Relaxed crystal structures

MnS (F-43m), relaxed in HSEsol:
{"group": "F-43m", "cell": {"a": 5.551}, "sites": [["Mn", "4a", 0, 0, 0], ["S", "4c", 0.25, 0.25, 0.25]]}

Mn5Sc2S8 (I4/mmm), relaxed in r2SCAN:
{"group": "I4/mmm", "cell": {"a": 7.27, "c": 10.436}, "sites": [["Mn", "2b", 0, 0, 0.5], ["Mn", "8f", 0.25, 0.25, 0.25], ["Sc", "4c", 0, 0.5, 0], ["S", "4e", 0, 0, 0.2589], ["S", "8h", 0.2489, 0.2489, 0], ["S", "4d", 0, 0.5, 0.25]]}

Mn6Sc2S9 (P-31m), relaxed in r2SCAN:
{"group": "P-31m", "cell": {"a": 6.374, "c": 8.936}, "sites": [["Sc", "2c", "1/3", "2/3", 0], ["Mn", "6k", 0.6673, 0, 0.3324], ["S", "6k", 0.3457, 0, 0.1695], ["S", "1b", 0, 0, 0.5], ["S", "2d", "1/3", "2/3", 0.5]]}

MgScGaS4 (Pnma), no spin, relaxed in r2SCAN:
{"group": "Pnma", "cell": {"a": 12.863, "b": 7.453, "c": 6.086}, "sites": [["Sc", "4a", 0, 0, 0], ["Mg", "4c", 0.234, 0.25, 0.4942], ["Ga", "4c", 0.4098, 0.25, 0.9094], ["S", "4c", 0.0732, 0.25, 0.7494], ["S", "4c", 0.4095, 0.25, 0.2781], ["S", "8d", 0.1657, 0.5101, 0.2437]]}

Mn5Sc2S8 (I-4m2), relaxed in r2SCAN:
{"group": "I-4m2", "cell": {"a": 7.829, "c": 11.21}, "sites": [["Mn", "2b", 0, 0, 0.5], ["Mn", "8h", 0.2617, 0.7617, 0.25], ["Sc", "4f", 0, 0.5, 0.9964], ["S", "8i", 0.2434, 0, 0.1223], ["S", "8i", 0.245, 0, 0.6304]]}

MnS2 (Pa-3), relaxed in r2SCAN:
{"group": "Pa-3", "cell": {"a": 6.056}, "sites": [["Mn", "4a", 0, 0, 0], ["S", "8c", 0.4004, 0.4004, 0.4004]]}

ScGaS3 (Cc), relaxed in r2SCAN:
{"group": "Cc", "cell": {"a": 12.027, "b": 6.695, "c": 7.082, "beta": 124.19}, "sites": [["Sc", "4a", 0, 0.0763, 0], ["Ga", "4a", 0.357, 0.0775, 0.0938], ["S", "4a", 0.163, 0.0926, 0.4381], ["S", "4a", 0.4906, 0.0421, 0.4841], ["S", "4a", 0.8354, 0.0851, 0.5606]]}

InGaS3 (Cc), no spin, relaxed in r2SCAN:
{"group": "Cc", "cell": {"a": 11.77, "b": 6.742, "c": 7.203, "beta": 123.69}, "sites": [["In", "4a", 0, 0.0731, 0], ["Ga", "4a", 0.3571, 0.0753, 0.0853], ["S", "4a", 0.1647, 0.1065, 0.4434], ["S", "4a", 0.4907, 0.0464, 0.4717], ["S", "4a", 0.8293, 0.0905, 0.5524]]}
